Relaxed structures from a DFT study of C at the Σ7 (321)[-111] symmetric tilt grain boundary in bcc W

They can include metastable forms and reference structures, such as a clean host or a free molecule. Learned potentials proposed many of the starting structures, and made any amorphous part.

A periodic cell (CW149), relaxed in r2SCAN with the first 20 atoms held:
150
Lattice="7.3185 6.8458 0 -6.4037 6.8458 0 0 0 25.9923" pbc="T T T"
W 0.449 1.199 0.609
W -3.21 8.045 0.609
W -0.466 8.045 0.609
W 2.279 8.045 0.609
W 5.023 8.045 0.609
W -3.27 3.723 1.105
W -0.526 3.723 1.105
W 2.218 3.723 1.105
W -1.441 10.569 1.105
W 1.303 10.569 1.105
W -4.956 8.118 24.26
W -2.211 8.118 24.26
W 0.534 8.118 24.26
W 3.278 8.118 24.26
W 6.022 8.118 24.26
W -4.142 5.716 25.335
W -1.397 5.716 25.335
W 1.347 5.716 25.335
W 4.092 5.716 25.335
W 0.432 12.562 25.335
W -4.153 6.086 2.16
W -1.408 6.085 2.16
W 1.336 6.084 2.163
W 4.079 6.086 2.163
W 0.42 12.932 2.161
W -1.398 1.731 3.028
W 1.347 1.732 3.028
W -2.314 8.578 3.028
W 0.431 8.576 3.028
W 3.176 8.575 3.028
W -2.325 4.143 3.79
W 0.421 4.143 3.793
W 3.164 4.144 3.798
W -0.496 10.988 3.791
W 2.248 10.988 3.79
W -5.989 6.591 4.688
W -3.243 6.591 4.687
W -0.496 6.59 4.691
W 2.247 6.588 4.694
W 4.99 6.59 4.693
W -0.495 2.201 5.539
W 2.249 2.202 5.541
W -1.41 9.046 5.54
W 1.336 9.042 5.535
W 4.079 9.041 5.539
W -4.153 4.629 6.349
W -1.404 4.627 6.359
W 1.343 4.633 6.377
W 4.08 4.631 6.367
W 0.418 11.477 6.36
W -5.065 7.091 7.22
W -2.318 7.087 7.214
W 0.431 7.082 7.222
W 3.175 7.077 7.236
W 5.913 7.085 7.228
W -2.313 2.675 8.1
W 0.433 2.688 8.109
W -3.229 9.539 8.111
W -0.482 9.526 8.1
W 2.266 9.523 8.094
W -3.234 5.109 8.863
W -0.479 5.104 8.886
W 2.277 5.106 8.941
W 4.984 5.106 8.918
W 1.334 11.952 8.875
W -4.133 7.597 9.748
W -1.389 7.59 9.742
W -0.474 0.751 9.771
W 1.369 7.56 9.759
W 4.095 7.566 9.799
W -1.355 3.142 10.739
W 0.465 9.982 10.707
W 3.233 9.989 10.7
W 1.391 3.162 10.763
W -2.28 9.995 10.757
W 5.894 5.539 11.309
W -5.103 5.56 11.27
W -2.359 5.572 11.267
W 0.396 5.602 11.291
W 3.236 5.593 11.594
W 0.493 1.13 12.339
W -3.192 7.955 12.321
W 2.208 8.11 12.296
W 5.028 7.887 12.396
W -0.457 7.984 12.368
C 3.45 6.768 13.467
W -1.358 5.635 13.602
W 1.48 5.63 13.609
W -4.108 5.661 13.604
W 0.452 12.542 13.613
W -1.321 10.071 13.932
W -0.397 3.131 14.089
W 2.343 3.135 14.068
W 1.415 10.008 14.112
W 4.16 10.006 14.09
W 0.502 0.778 15.147
W 5.036 7.545 15.065
W -3.157 7.624 15.126
W -0.432 7.627 15.123
W 2.318 7.635 15.142
W 3.266 5.102 15.89
W -2.252 5.116 16
W 0.492 5.125 15.994
W -0.447 11.973 15.97
W 2.315 11.976 16.008
W -1.341 2.696 16.745
W 1.411 2.711 16.749
W -2.25 9.575 16.728
W 0.494 9.557 16.748
W 3.25 9.551 16.754
W -1.33 7.113 17.648
W 1.414 7.102 17.65
W 4.15 7.096 17.627
W 6.898 7.11 17.644
W -4.067 7.111 17.653
W -0.415 4.649 18.492
W -3.16 4.651 18.5
W 2.337 4.653 18.472
W -1.335 11.497 18.483
W 1.408 11.498 18.493
W 0.496 2.221 19.314
W -3.161 9.07 19.31
W -0.42 9.066 19.315
W 2.324 9.065 19.318
W 5.068 9.059 19.31
W -4.998 6.607 20.179
W -2.252 6.606 20.179
W 0.492 6.602 20.178
W 3.238 6.605 20.169
W 5.978 6.605 20.176
W -1.341 4.162 21.058
W 1.403 4.165 21.053
W 4.145 4.164 21.055
W 0.485 11.01 21.059
W 3.231 11.008 21.059
W -0.417 1.737 21.838
W -4.077 8.584 21.839
W -1.333 8.583 21.838
W 1.412 8.581 21.839
W 4.157 8.582 21.839
W -3.184 6.101 22.723
W -0.439 6.101 22.719
W 2.304 6.101 22.72
W 5.047 6.104 22.719
W 1.39 12.947 22.721
W -2.296 3.705 23.693
W 0.45 3.704 23.693
W 3.193 3.707 23.689
W -0.467 10.552 23.693
W 2.277 10.551 23.694

A slab (CW150), relaxed in r2SCAN with the first 20 atoms held:
151
Lattice="7.3185 6.8458 0 -6.4037 6.8458 0 0 0 37.47" pbc="T T F"
W -4.955 8.103 17.14
W -2.21 8.103 17.14
W 0.534 8.103 17.14
W 3.279 8.103 17.14
W 6.023 8.103 17.14
W -4.148 5.714 18.23
W -1.404 5.714 18.23
W 1.34 5.714 18.23
W 4.085 5.714 18.23
W 0.426 12.56 18.23
W 0.452 1.221 19.475
W -3.207 8.066 19.475
W -0.463 8.066 19.475
W 2.282 8.066 19.475
W 5.026 8.066 19.475
W -3.259 3.733 19.985
W -0.514 3.733 19.985
W 2.23 3.733 19.985
W -1.43 10.579 19.985
W 1.315 10.579 19.985
W -4.159 5.555 6.501
W -1.415 5.555 6.501
W 1.33 5.555 6.501
W 4.074 5.555 6.501
W 0.415 12.401 6.501
W -0.473 3.157 7.254
W 2.271 3.157 7.254
W -1.388 10.003 7.254
W 1.356 10.003 7.254
W 4.101 10.003 7.254
W 0.518 0.729 7.963
W -3.141 7.575 7.963
W -0.397 7.575 7.963
W 2.348 7.575 7.963
W 5.092 7.575 7.963
W -2.243 5.126 8.859
W 0.502 5.126 8.859
W 3.246 5.126 8.859
W -0.413 11.972 8.859
W 2.332 11.972 8.859
W -1.315 2.676 9.691
W 1.43 2.676 9.691
W -2.229 9.522 9.691
W 0.515 9.522 9.691
W 3.259 9.522 9.691
W -4.058 7.08 10.535
W -1.314 7.08 10.535
W 1.43 7.08 10.535
W 4.175 7.08 10.535
W 6.919 7.08 10.535
W -3.169 4.629 11.416
W -0.424 4.629 11.416
W 2.32 4.629 11.416
W -1.339 11.475 11.416
W 1.405 11.475 11.416
W 0.495 2.188 12.237
W -3.164 9.034 12.237
W -0.419 9.034 12.237
W 2.325 9.034 12.237
W 5.069 9.034 12.237
W -4.998 6.586 13.085
W -2.254 6.586 13.085
W 0.49 6.586 13.085
W 3.235 6.586 13.085
W 5.979 6.586 13.085
W -1.338 4.145 13.961
W 1.407 4.145 13.961
W 4.151 4.145 13.961
W 0.492 10.991 13.961
W 3.236 10.991 13.96
W -0.415 1.722 14.735
W -4.074 8.567 14.735
W -1.33 8.568 14.735
W 1.415 8.567 14.735
W 4.159 8.567 14.735
W -3.181 6.084 15.614
W -0.436 6.083 15.614
W 2.308 6.084 15.614
W 5.053 6.083 15.614
W 1.393 12.929 15.614
W -2.299 3.696 16.6
W 0.445 3.696 16.6
W 3.19 3.697 16.6
W -0.47 10.543 16.6
W 2.275 10.543 16.6
W -4.143 6.103 21.026
W -1.398 6.104 21.025
W 1.347 6.103 21.023
W 4.092 6.103 21.024
W 0.434 12.949 21.024
W -1.392 1.749 21.888
W 1.355 1.749 21.889
W -2.305 8.595 21.888
W 0.439 8.595 21.887
W 3.182 8.594 21.888
W -2.317 4.163 22.656
W 0.429 4.164 22.655
W 3.174 4.164 22.656
W -0.486 11.01 22.655
W 2.257 11.01 22.655
W -5.981 6.61 23.549
W -0.492 6.609 23.546
W 2.253 6.61 23.546
W 5 6.61 23.547
W -3.235 6.61 23.55
W -0.492 2.219 24.38
W 2.255 2.217 24.384
W -1.403 9.062 24.382
W 1.335 9.062 24.385
W 4.08 9.068 24.383
W -1.406 4.649 25.21
W 1.34 4.647 25.208
W -4.154 4.653 25.209
W 4.087 4.65 25.212
W 0.429 11.495 25.215
W -5.067 7.1 26.062
W -2.318 7.095 26.066
W 0.422 7.098 26.062
W 3.167 7.098 26.054
W 5.911 7.105 26.065
W -2.316 2.709 26.911
W 0.441 2.706 26.923
W -3.197 9.546 26.923
W -0.469 9.554 26.939
W 2.268 9.555 26.939
W -3.222 5.145 27.77
W -0.46 5.13 27.783
W 2.282 5.158 27.761
W 5.038 5.15 27.769
W 1.356 11.995 27.778
W -0.481 0.779 28.626
W -4.14 7.576 28.616
W -1.376 7.564 28.632
W 1.337 7.593 28.61
W 4.075 7.596 28.602
W 1.482 3.188 29.429
W -1.442 3.191 29.476
W -2.25 10.045 29.502
W 0.443 10.045 29.529
W 3.147 10.051 29.517
W -5.12 5.645 30.226
W -2.42 5.646 30.228
W 3.139 5.633 30.181
W 5.889 5.661 30.224
W 0.373 5.482 30.311
W 0.331 1.417 31.027
C 0.021 3.496 30.99
W -3.303 8.014 30.968
W -0.559 7.979 30.985
W 2.144 7.988 30.973
W 4.854 8.012 30.96

A slab (CW150), relaxed in r2SCAN with the first 20 atoms held:
151
Lattice="7.3185 6.8458 0 -6.4037 6.8458 0 0 0 37.47" pbc="T T F"
W -4.955 8.103 17.14
W -2.21 8.103 17.14
W 0.534 8.103 17.14
W 3.279 8.103 17.14
W 6.023 8.103 17.14
W -4.148 5.714 18.23
W -1.404 5.714 18.23
W 1.34 5.714 18.23
W 4.085 5.714 18.23
W 0.426 12.56 18.23
W 0.452 1.221 19.475
W -3.207 8.066 19.475
W -0.463 8.066 19.475
W 2.282 8.066 19.475
W 5.026 8.066 19.475
W -3.259 3.733 19.985
W -0.514 3.733 19.985
W 2.23 3.733 19.985
W -1.43 10.579 19.985
W 1.315 10.579 19.985
W -4.159 5.557 6.501
W -1.415 5.557 6.501
W 1.33 5.557 6.501
W 4.074 5.557 6.501
W 0.415 12.403 6.501
W -0.473 3.159 7.253
W 2.271 3.159 7.253
W -1.388 10.004 7.253
W 1.356 10.004 7.253
W 4.101 10.004 7.253
W 0.518 0.73 7.963
W -3.141 7.576 7.963
W -0.397 7.576 7.963
W 2.348 7.576 7.963
W 5.092 7.576 7.963
W -2.242 5.128 8.859
W 0.502 5.128 8.859
W 3.246 5.128 8.859
W -0.413 11.973 8.859
W 2.332 11.973 8.859
W -1.314 2.678 9.691
W 1.43 2.678 9.691
W -2.229 9.523 9.691
W 0.515 9.524 9.691
W 3.259 9.524 9.691
W -4.058 7.082 10.535
W -1.314 7.082 10.535
W 1.43 7.082 10.535
W 4.175 7.082 10.535
W 6.919 7.082 10.535
W -3.169 4.63 11.416
W -0.424 4.63 11.416
W 2.32 4.63 11.416
W -1.339 11.476 11.416
W 1.405 11.476 11.416
W 0.495 2.189 12.237
W -3.164 9.035 12.237
W -0.42 9.035 12.237
W 2.325 9.035 12.237
W 5.069 9.035 12.237
W -4.998 6.587 13.084
W -2.254 6.587 13.084
W 0.49 6.587 13.084
W 3.235 6.587 13.084
W 5.979 6.587 13.084
W -1.338 4.146 13.96
W 1.406 4.146 13.96
W 4.151 4.146 13.96
W 0.492 10.992 13.96
W 3.236 10.992 13.96
W -0.415 1.722 14.735
W -4.074 8.568 14.735
W -1.33 8.568 14.735
W 1.415 8.568 14.735
W 4.159 8.568 14.735
W -3.18 6.084 15.614
W -0.436 6.084 15.614
W 2.308 6.084 15.614
W 5.053 6.084 15.614
W 1.393 12.93 15.614
W -2.299 3.697 16.599
W 0.445 3.697 16.599
W 3.19 3.697 16.599
W -0.47 10.543 16.599
W 2.275 10.543 16.599
W -4.139 6.106 21.027
W -1.394 6.104 21.025
W 1.348 6.103 21.027
W 4.093 6.104 21.025
W 0.435 12.95 21.024
W -1.388 1.751 21.886
W 1.357 1.752 21.89
W -2.303 8.595 21.889
W 0.438 8.593 21.89
W 3.184 8.594 21.887
W -2.312 4.165 22.653
W 0.431 4.166 22.66
W 3.173 4.164 22.66
W -0.487 11.009 22.652
W 2.26 11.008 22.652
W -5.978 6.612 23.543
W -3.229 6.612 23.546
W 4.997 6.61 23.547
W -0.489 6.61 23.554
W 2.252 6.609 23.552
W -0.487 2.22 24.382
W 2.258 2.22 24.387
W -1.408 9.062 24.39
W 1.336 9.061 24.379
W 4.085 9.062 24.374
W -4.147 4.65 25.19
W 4.083 4.65 25.213
W -1.398 4.651 25.216
W 1.34 4.652 25.225
W 0.424 11.495 25.198
W -5.056 7.105 26.054
W -2.311 7.105 26.084
W 0.422 7.097 26.084
W 3.163 7.097 26.067
W 5.917 7.101 26.052
W -2.294 2.7 26.915
W 0.459 2.711 26.937
W -0.477 9.547 26.922
W 2.28 9.546 26.904
W -3.212 9.553 26.953
W -3.215 5.141 27.735
W 1.364 12.008 27.733
W -0.473 5.147 27.804
W 2.272 5.149 27.795
W 5.018 5.143 27.767
W -0.466 0.745 28.602
W -4.125 7.581 28.622
W 1.343 7.607 28.649
W 4.109 7.581 28.602
W -1.385 7.621 28.679
W 0.491 10.108 29.412
W -1.356 3.146 29.473
W 1.364 3.191 29.538
W 3.199 10.001 29.468
W -2.303 10.052 29.539
W -2.51 5.411 30.196
W -5.17 5.616 30.194
W 3.12 5.626 30.226
W 5.847 5.615 30.225
W 0.354 5.7 30.241
W 0.381 1.168 30.982
C -1.368 6.858 30.988
W -3.263 7.989 30.966
W 4.972 8.018 30.968
W 2.251 8.059 30.995
W -0.353 8.511 31.167

A slab (CW150), relaxed in r2SCAN with the first 20 atoms held:
151
Lattice="7.3185 6.8458 0 -6.4037 6.8458 0 0 0 37.47" pbc="T T F"
W -4.955 8.103 17.14
W -2.21 8.103 17.14
W 0.534 8.103 17.14
W 3.279 8.103 17.14
W 6.023 8.103 17.14
W -4.148 5.714 18.23
W -1.404 5.714 18.23
W 1.34 5.714 18.23
W 4.085 5.714 18.23
W 0.426 12.56 18.23
W 0.452 1.221 19.475
W -3.207 8.066 19.475
W -0.463 8.066 19.475
W 2.282 8.066 19.475
W 5.026 8.066 19.475
W -3.259 3.733 19.985
W -0.514 3.733 19.985
W 2.23 3.733 19.985
W -1.43 10.579 19.985
W 1.315 10.579 19.985
W -4.159 5.556 6.501
W -1.415 5.557 6.501
W 1.33 5.556 6.501
W 4.074 5.557 6.501
W 0.415 12.402 6.501
W -0.473 3.158 7.253
W 2.271 3.158 7.253
W -1.388 10.004 7.253
W 1.356 10.004 7.253
W 4.101 10.004 7.253
W 0.518 0.73 7.963
W -3.141 7.576 7.963
W -0.397 7.576 7.963
W 2.348 7.576 7.963
W 5.092 7.576 7.963
W -2.242 5.127 8.859
W 0.502 5.127 8.859
W 3.246 5.127 8.859
W -0.413 11.973 8.859
W 2.332 11.973 8.859
W -1.314 2.678 9.691
W 1.43 2.678 9.691
W -2.229 9.523 9.691
W 0.515 9.523 9.691
W 3.259 9.523 9.691
W -4.058 7.081 10.535
W -1.314 7.081 10.535
W 1.43 7.081 10.535
W 4.175 7.082 10.535
W 6.919 7.082 10.535
W -3.169 4.63 11.416
W -0.424 4.63 11.416
W 2.32 4.63 11.416
W -1.339 11.476 11.416
W 1.405 11.476 11.416
W 0.495 2.188 12.237
W -3.164 9.034 12.237
W -0.42 9.034 12.237
W 2.325 9.034 12.237
W 5.069 9.034 12.237
W -4.998 6.587 13.084
W -2.254 6.587 13.084
W 0.49 6.587 13.084
W 3.235 6.587 13.084
W 5.979 6.587 13.084
W -1.338 4.146 13.96
W 1.406 4.146 13.96
W 4.151 4.146 13.96
W 0.491 10.992 13.96
W 3.236 10.992 13.96
W -0.415 1.722 14.735
W -4.074 8.568 14.735
W -1.33 8.568 14.735
W 1.415 8.568 14.735
W 4.159 8.568 14.735
W -3.181 6.084 15.614
W -0.436 6.084 15.614
W 2.308 6.084 15.614
W 5.053 6.084 15.614
W 1.393 12.93 15.614
W -2.299 3.697 16.599
W 0.445 3.697 16.599
W 3.189 3.697 16.6
W -0.469 10.543 16.599
W 2.275 10.543 16.599
W -4.145 6.104 21.025
W -1.397 6.103 21.022
W 1.347 6.104 21.025
W 4.092 6.103 21.024
W 0.432 12.949 21.023
W -1.392 1.749 21.887
W 1.352 1.75 21.887
W -2.307 8.595 21.889
W 0.438 8.595 21.889
W 3.183 8.596 21.887
W -2.318 4.165 22.653
W 0.426 4.165 22.655
W 3.172 4.165 22.655
W -0.487 11.01 22.656
W 2.256 11.009 22.654
W -5.981 6.611 23.547
W -3.236 6.609 23.545
W -0.493 6.61 23.549
W 2.252 6.611 23.548
W 4.997 6.61 23.546
W -0.492 2.22 24.382
W 2.252 2.221 24.384
W -1.407 9.065 24.384
W 1.337 9.063 24.384
W 4.082 9.066 24.381
W -4.148 4.651 25.212
W -1.405 4.655 25.216
W 1.34 4.652 25.207
W 4.083 4.651 25.212
W 0.425 11.492 25.211
W -5.063 7.099 26.056
W -2.321 7.106 26.066
W 0.42 7.099 26.064
W 3.168 7.1 26.061
W 5.912 7.103 26.057
W -2.298 2.711 26.928
W 0.442 2.717 26.929
W -3.218 9.559 26.926
W -0.469 9.555 26.939
W 2.278 9.553 26.932
W -3.215 5.144 27.773
W -0.47 5.145 27.753
W 2.269 5.149 27.772
W 5.024 5.139 27.772
W 1.361 11.989 27.769
W -0.481 0.75 28.6
W -4.159 7.606 28.597
W -1.419 7.597 28.615
W 1.342 7.6 28.6
W 4.102 7.596 28.61
W -1.37 3.209 29.499
W 1.357 3.208 29.5
W -2.292 10.043 29.501
W 0.463 10.027 29.539
W 3.213 10.07 29.503
W -5.13 5.622 30.21
W 3.165 5.615 30.196
W 5.876 5.613 30.215
W -2.38 5.669 30.189
W 0.379 5.664 30.27
W 0.33 1.171 30.971
W 2.214 7.991 30.972
W 4.968 8.02 30.968
W -3.411 8.053 30.982
W -0.745 8.105 31.077
C 0.722 6.986 31.841
